Relaxed structures: amorphous Ge29As27Se44

A learned potential made each cell by melting and quenching, and set its density. DFT then relaxed only the atoms.

A cell of the glass (As22Ge23Se35), relaxed in r2SCAN-D3:
80
Lattice="13.1479 0 0 0 13.1479 0 0 0 13.1479" pbc="T T T"
Ge 7.912 4.197 0.079
Se 8.818 6.644 0.073
Se 10.672 9.555 0.115
Ge 1.266 8.494 0.362
Se 3.773 8.81 0.494
As 1.521 2.819 1.025
Ge 0.731 5.22 0.952
Se 11.546 4.559 1.071
As 12.262 2.181 1.24
Se 5.602 1.472 1.708
Se 4.325 5.395 2.029
Se 0.933 7.074 2.393
Ge 8.536 6.434 2.541
Se 8.005 4.139 2.55
As 6.508 7.777 2.911
Ge 4.551 3.218 2.954
Se 10.926 11.002 3.108
As 7.613 10.033 3.161
Se 5.414 11.107 3.154
As 0.121 11.261 3.346
As 2.186 2.9 3.386
As 2.536 0.499 3.543
As 6.227 0.14 3.709
Ge 12.185 1.845 3.73
As 10.376 6.985 4.16
Se 9.903 1.299 4.27
As 12.685 4.091 4.797
As 0.466 0.082 4.856
As 0.505 9.436 5.033
As 10.282 4.695 5.149
As 6.48 6.625 5.063
As 4.399 0.697 5.268
Se 5.145 2.988 5.259
Ge 10.299 11.052 5.391
As 8.01 10.136 5.584
Ge 8.564 7.741 5.704
As 4.699 8.174 5.908
As 10.494 0.22 6.349
Se 2.261 10.523 6.278
Se 11.745 9.545 6.537
Se 3.188 6.455 6.727
Se 0.137 2.85 6.796
Se 8.363 0.12 7.426
Ge 10.55 5.392 7.491
Ge 7.784 2.466 7.902
Se 5.767 9.02 7.862
Se 8.974 7.087 7.961
Ge 0.994 10.387 8.42
Se 12.515 6.343 8.512
Se 3.592 2.315 8.581
Ge 1.059 4.404 8.559
Se 9.956 3.523 8.922
Se 5.42 12.199 8.881
Se 1.261 12.868 8.899
As 3.657 6.02 8.998
Se 5.991 5.297 9.098
Ge 11.939 1.631 9.17
Ge 3.434 0.158 9.639
Ge 4.284 8.287 9.623
Se 10.759 11.443 10.047
Ge 5.122 3.32 10.057
Se 2.575 9.658 10.29
Se 7.152 2.124 10.495
Se 0.118 3.181 10.631
Se 7.772 9.036 10.656
Ge 11.787 6.768 10.985
Ge 6.178 13.014 11.002
Ge 11.426 0.272 11.406
Ge 11.068 4.235 11.521
Ge 9.299 10.568 11.673
Ge 12.679 10.257 11.858
Se 3.987 0.118 11.951
Se 3.867 3.749 11.997
Se 1.017 6.442 11.985
As 4.989 7.462 12.129
Se 9.422 0.776 12.834
As 7.834 12.207 12.783
Se 13.12 12.503 12.848
As 7.121 8.466 12.865
Ge 5.473 5.115 13.091

A cell of the glass (As22Ge24Se36), relaxed in r2SCAN-D3:
82
Lattice="13.2579 0 0 0 13.2579 0 0 0 13.2579" pbc="T T T"
Se 8.052 0.685 0.126
Se 4.507 7.962 0.11
As 4.472 11.92 0.308
Se 11.998 1.428 0.471
As 6.849 3.87 0.561
Ge 6.937 11.809 0.586
Se 1.263 3.853 1.195
Se 10.913 4.795 1.231
Ge 10.146 6.992 1.229
As 12.267 10.312 1.338
Se 7.772 7.305 1.399
Ge 10.267 0.043 1.616
As 3.317 5.103 1.614
As 6.779 1.788 1.911
As 6.467 5.529 2.312
Se 7.859 10.965 2.567
As 2.97 2.897 2.727
As 11.125 8.655 2.742
Se 1.702 9.042 2.837
Ge 12.782 4.774 2.945
Ge 0.019 7.354 3.003
Se 8.701 2.325 3.279
Se 1.891 0.036 3.632
Ge 7.79 4.391 4.084
Ge 7.059 12.43 4.401
Se 11.872 2.101 4.477
Se 4.771 11.178 4.614
Se 2.21 3.712 4.829
Se 9.434 5.862 4.912
Ge 0.871 1.695 4.964
Ge 2.418 8.437 5.099
As 5.954 7.516 5.441
Se 11.698 11.704 5.41
Se 0.27 7.06 5.542
Se 8.224 10.564 5.819
Se 6.316 3.757 5.898
Ge 2.809 12.574 5.926
Ge 5.941 9.85 6.188
Ge 11.559 8.297 6.364
Ge 11.586 0.678 6.588
As 8.164 7.072 6.605
Se 1.924 10.251 6.807
Se 4.243 6.835 7.005
Ge 12.782 10.397 7.054
Se 0.8 0.928 7.203
As 7.183 5.06 7.687
Se 4.259 0.749 7.785
As 6.52 0.72 7.766
Ge 9.243 11.866 7.815
Se 11.252 6.369 8.278
As 0.061 4.893 8.613
Ge 5.838 10.03 8.679
As 8.786 3.586 8.928
Ge 5.332 6.255 9.046
Se 1.441 6.8 8.968
Se 10.035 9.934 9.151
Ge 12.114 11.087 9.337
Se 7.141 12.021 9.267
Se 2.672 3.392 9.532
Se 6.983 8.047 9.475
Se 6.913 2.325 9.687
Se 11.768 0.115 9.969
Se 3.93 10.121 10.067
Ge 3.077 5.665 10.438
Ge 10.837 5.968 10.63
As 2.39 13.139 10.555
As 0.554 10.006 10.795
Se 12.501 4.318 10.852
Se 8.668 4.994 10.859
As 1.708 2.159 11.401
As 4.639 0.215 11.622
Ge 2.577 7.809 11.875
Se 10.451 7.961 12.071
Ge 5.1 9.933 12.215
Se 7.474 10.183 12.19
As 1.22 11.801 12.341
Ge 12.224 12.85 12.284
Ge 12.676 8.869 12.646
As 4.549 4.154 12.871
As 3.523 1.903 13.048
Se 0.691 6.963 13.233
As 10.506 11.35 13.192

A cell of the glass (As22Ge24Se36), relaxed in r2SCAN-D3:
82
Lattice="13.2579 0 0 0 13.2579 0 0 0 13.2579" pbc="T T T"
As 4.537 0.849 -0.001
Se 6.497 3.898 0.082
As 9.449 1.229 0.386
Se 9.037 10.914 0.644
Se 13.102 1.88 0.712
As 3.435 9.08 0.666
As 13.01 11.013 0.655
Ge 1.12 6.673 0.842
As 2.836 12.467 0.875
As 3.583 6.554 1.066
As 6.357 12.885 1.278
Se 3.794 2.554 1.614
Se 9.899 4.407 1.697
Se 7.611 7.273 1.745
Ge 1.844 1.217 1.82
Ge 7.6 4.937 1.901
Ge 10.029 6.841 2.137
As 7.776 1.407 2.211
Se 4.911 9.723 2.438
Se 13.056 5.81 2.601
Se 3.364 6.349 3.47
Se 1.163 9.515 3.581
Ge 9.103 13.01 3.632
Se 0.99 1.144 4.032
Se 6.716 4.115 3.964
Ge 3.406 8.782 4.012
Ge 13.036 7.679 4.162
Se 5.051 1.11 4.446
As 10.726 8.545 4.406
Se 7.306 11.362 4.707
Ge 5.482 5.907 4.903
Se 9.915 6.436 5.13
As 6.488 8.009 5.302
As 2.872 0.975 5.536
Se 8.982 1.365 5.473
Ge 1.104 4.232 5.712
Se 3.117 11.835 5.762
Se 11.809 11.989 5.865
Ge 5.43 12.49 5.882
Se 0.437 6.717 6.238
Se 4.407 8.815 6.161
Se 11.991 3.324 6.283
Ge 10.705 9.958 6.472
As 8.378 10.879 6.943
Ge 9.84 12.962 6.851
Ge 4.344 5.183 7.083
Ge 11.396 5.732 7.065
Se 5.74 3.246 7.302
Se 2.165 4.401 7.981
Se 6.024 12.543 8.156
Se 0.625 0.66 8.255
Ge 12.06 2.132 8.434
Se 7.012 7.907 8.391
Se 8.817 4.664 8.703
Se 2.65 10.174 8.826
Ge 2.776 1.724 8.947
Ge 4.922 6.792 8.901
As 11.558 9.918 8.862
Se 10.227 0.731 8.968
As 12.172 7.603 9.296
Ge 6.7 3.795 9.365
Ge 3.849 12.203 9.483
Se 9.306 10.278 9.812
Ge 3.316 8.362 10.148
Se 12.156 3.713 10.227
Se 7.106 1.813 10.559
As 8.19 8.29 10.551
Se 5.393 5.306 10.673
Ge 9.925 4.527 10.796
Ge 10.362 7.045 10.896
Ge 0.893 7.718 10.872
Se 2.213 2.171 11.301
Se 5.109 11.362 11.499
As 0.197 0.966 11.789
As 4.993 9.03 11.922
Se 0.603 5.597 12.059
Ge 8.406 2.959 12.239
As 1.339 12.046 12.261
As 10.925 10.632 12.452
As 7.988 12.707 12.661
As 11.026 8.22 13.044
As 0.163 8.734 13.098

A cell of the glass (As22Ge23Se36), relaxed in r2SCAN-D3:
81
Lattice="13.2088 0 0 0 13.2088 0 0 0 13.2088" pbc="T T T"
Se 5.893 6.712 0.183
Se 11.084 12.022 0.229
Ge 10.693 9.745 0.366
Ge 4.761 1.697 0.6
Se 3.175 4.931 0.863
Se 8.496 9.209 0.966
Se 1.026 1.866 1.183
Ge 0.97 4.248 1.159
As 10.592 3.062 1.31
Se 6.437 3.512 1.312
Ge 11.697 6.137 1.277
Se 6.331 13.165 1.377
As 9.398 5.274 1.522
Se 3.049 8.536 1.664
As 12.348 8.464 1.655
As 3.044 1.584 2.392
As 4.569 10.195 2.481
Ge 7.3 1.646 2.699
Se 0.722 11.582 2.784
Se 9.617 1.667 3.026
Se 13.028 5.188 3.025
As 3.916 3.913 3.067
Ge 8.937 9.035 3.297
Se 11.228 8.45 3.753
Ge 2.727 11.081 3.777
Se 7.233 7.512 3.919
Ge 5.599 9.136 4.496
Ge 12.479 12.723 4.506
Se 8.939 10.975 4.61
Se 6.267 1.582 4.85
Se 2.683 4.632 4.77
Se 0.341 1.754 4.998
As 6.647 11.222 5.297
Se 2.031 9.188 5.421
Se 3.588 12.526 5.425
As 9.386 5.563 5.833
As 3.993 7.735 5.801
As 10.025 3.181 5.938
Se 7.017 5.041 6.037
Ge 7.618 2.76 6.49
Se 12.984 5.176 6.626
As 0.055 11.804 6.821
As 2.366 11.115 6.978
Ge 0.709 0.948 7.149
Se 8.739 12.97 7.291
Se 11.236 8.409 7.66
Ge 11.571 3.645 7.754
Ge 7.129 11.268 7.752
Se 2.926 1.623 7.908
As 4.669 8.643 7.971
As 7.165 7.808 8.075
Ge 9.524 6.589 8.157
Se 3.424 4.841 8.386
As 4.978 12.223 8.531
Se 6.709 2.689 8.72
Ge 12.892 6.512 8.709
Se 12.635 1.909 8.931
Ge 10.259 9.769 9.42
Ge 9.444 0.708 9.476
Ge 4.303 6.766 9.507
Se 11.211 11.95 9.549
Se 10.928 5.051 9.59
As 7.805 9.694 9.552
As 2.559 3.06 9.803
As 6.681 6.084 9.786
Ge 6.07 0.689 9.903
Se 2.137 9.674 10.221
Ge 3.991 11.207 10.587
Se 7.841 12.833 11.043
As 2.64 7.548 11.172
Ge 4.263 1.691 11.292
Se 11.409 8.816 11.399
Ge 12.627 11.284 11.595
Se 2.808 12.993 11.67
As 7.564 7.248 11.784
Se 5.497 10.178 12.107
As 7.576 3.355 12.25
As 9.035 5.319 12.302
Se 12.806 5.074 12.613
Se 9.451 1.989 12.682
Ge 4.24 8.309 12.838

A cell of the glass (As22Ge24Se36), relaxed in r2SCAN-D3:
82
Lattice="13.2579 0 0 0 13.2579 0 0 0 13.2579" pbc="T T T"
As 9.385 13.135 0.165
Se 11.639 5.64 0.365
Se 7.81 4.897 0.508
As 2.545 8.968 0.466
Ge 0.156 4.086 0.674
As 1.753 11.382 0.703
Ge 10.798 1.869 0.802
Ge 4.926 0.43 0.946
Se 3.102 1.821 0.923
As 4.721 9.451 1.605
Ge 11.247 10.834 1.712
Se 6.839 1.479 1.967
Ge 2.341 5.862 1.993
As 3.848 11.717 2.086
Se 1.298 7.969 2.246
Se 4.687 5.836 2.317
Se 10.815 8.578 2.269
Se 7.666 10.762 2.387
As 9.442 12.384 2.544
Se 0.189 11.361 2.553
Se 0.893 4.245 2.949
Se 10.865 2.7 3.023
Ge 8.935 9.161 3.582
Se 7.734 7.207 4.17
Ge 6.217 1.817 4.297
Ge 11.186 0.69 4.404
As 5.063 5.193 4.63
Se 4.187 2.976 4.706
Ge 3.746 12.181 4.651
Se 1.96 0.486 4.968
Se 5.923 12.935 5.284
Se 7.928 3.021 5.391
As 0.212 12.168 5.527
As 3.067 6.466 5.556
Se 0.187 8.641 5.554
As 3.5 9.91 5.631
Se 10.967 6.189 5.747
Se 9.533 9.907 5.753
Ge 9.074 7.58 6.132
Ge 9.271 1.111 6.15
Se 11.636 2.167 6.499
Se 1.868 4.63 6.537
As 1.344 10.313 6.806
Ge 12.421 7.346 7.262
Ge 12.825 0.213 7.538
As 4.982 9.698 7.585
Ge 4.301 7.227 7.682
Ge 6.343 5.673 8.198
Se 8.101 7.42 8.249
Ge 0.899 5.836 8.33
As 3.402 13.015 8.393
Ge 8.379 0.828 8.55
Se 7.036 12.1 8.613
Se 11.335 8.972 8.691
As 11.249 12.277 9.03
Se 6.7 2.441 9.147
As 1.255 0.699 9.272
Ge 11.068 5.396 9.326
As 3.375 10.714 9.285
Se 2.616 7.061 9.408
Ge 0.56 9.728 9.611
Se 13.203 4.297 9.845
Ge 4.861 1.15 9.911
As 7.862 10.376 9.989
Se 10.243 0.978 10.057
As 0.023 12.132 10.427
Se 3.424 2.903 10.544
Se 5.906 6.137 10.628
Se 9.435 4.177 10.772
Ge 11.271 7.513 10.783
Ge 8.007 5.99 11.63
As 3.972 11.099 11.672
Se 9.188 8.03 11.938
Se 13.005 8.752 11.855
As 5.593 12.933 11.875
As 7.405 11.243 12.239
As 5.661 9.481 12.503
Se 10.962 11.444 12.687
Ge 4.226 3.652 12.792
Se 2.091 5.189 12.893
Se 12.975 1.929 13.059
Ge 9.94 4.03 13.196

A cell of the glass (As22Ge24Se36), relaxed in r2SCAN-D3:
82
Lattice="13.2579 0 0 0 13.2579 0 0 0 13.2579" pbc="T T T"
Se 9.708 0.055 0.123
Ge 11.691 5.618 0.09
As 12.797 2.51 0.2
Ge 6.106 5.623 0.176
Ge 0.541 8.846 0.18
As 9.751 7.215 0.284
Se 3.613 2.163 0.603
As 7.978 1.565 0.898
Se 2.441 11.759 1.026
Se 7.161 10.243 1.152
As 9.272 3.574 1.523
Ge 11.456 0.899 1.555
Ge 10.97 10.509 1.647
Se 2.83 7.91 1.719
As 12.704 4.279 1.948
Se 1.751 4.921 1.874
Ge 3.423 0.348 2.153
Se 12.425 8.448 2.271
Se 6.632 6.482 2.352
Ge 3.309 10.08 2.459
Se 12.38 12.233 2.596
Ge 8.604 7.735 2.866
Ge 5.618 10.577 2.877
Ge 8.695 10.296 3.139
Se 6 2.764 3.162
As 10.535 2.38 3.269
Se 5.36 12.923 3.378
Se 1.779 1.297 3.67
Ge 1.261 7.79 3.653
Ge 2.432 3.603 3.765
As 8.838 0.731 4.018
As 4.719 4.294 4.48
Se 9.266 6.141 4.566
Se 2.068 10.195 4.568
Se 6.525 9.465 4.71
As 7.558 2.592 4.994
Se 0.968 4.851 5.396
Se 4.275 7.061 5.484
Se 10.31 9.58 5.607
Se 10.268 0.084 5.917
As 10.888 7.258 5.981
Ge 3.487 9.136 6.323
Ge 5.979 1.236 6.391
Se 4.464 3.202 6.596
As 10.718 3.941 6.804
As 7.264 11.745 6.911
As 2.718 5.975 6.993
Ge 13.115 3.588 7.22
Se 3.097 12.483 7.207
Se 1.076 1.631 7.416
Ge 4.868 10.922 7.449
As 12.506 11.517 7.358
Ge 9.942 1.753 7.593
As 8.9 9.851 7.561
Se 1.786 8.094 7.722
As 9.852 7.052 8.323
Se 7.611 1.864 8.385
Ge 1.516 11.007 8.707
Ge 12.905 0.19 8.763
Se 0.059 5.103 9.03
As 10.76 10.81 8.982
As 10.882 4.929 9.115
Se 6.085 6.941 9.07
As 7.797 12.77 9.114
As 11.536 8.459 9.482
Se 10.973 1.252 9.671
Se 4.73 10.42 9.79
Se 4.246 1.27 10.039
Ge 5.596 12.567 10.215
Ge 4.105 6.651 10.404
Se 0.947 12.644 10.518
Se 8.238 9.843 11.021
Ge 7.073 7.789 11.069
Ge 10.346 8.8 11.662
As 8.287 5.945 12.079
Se 0.111 6.744 12.134
Ge 5.164 1.423 12.231
Se 7.187 2.686 12.181
Se 5.027 7.962 12.312
Se 11.728 10.545 12.53
As 10.676 3.468 12.63
Se 5.944 12.495 12.568
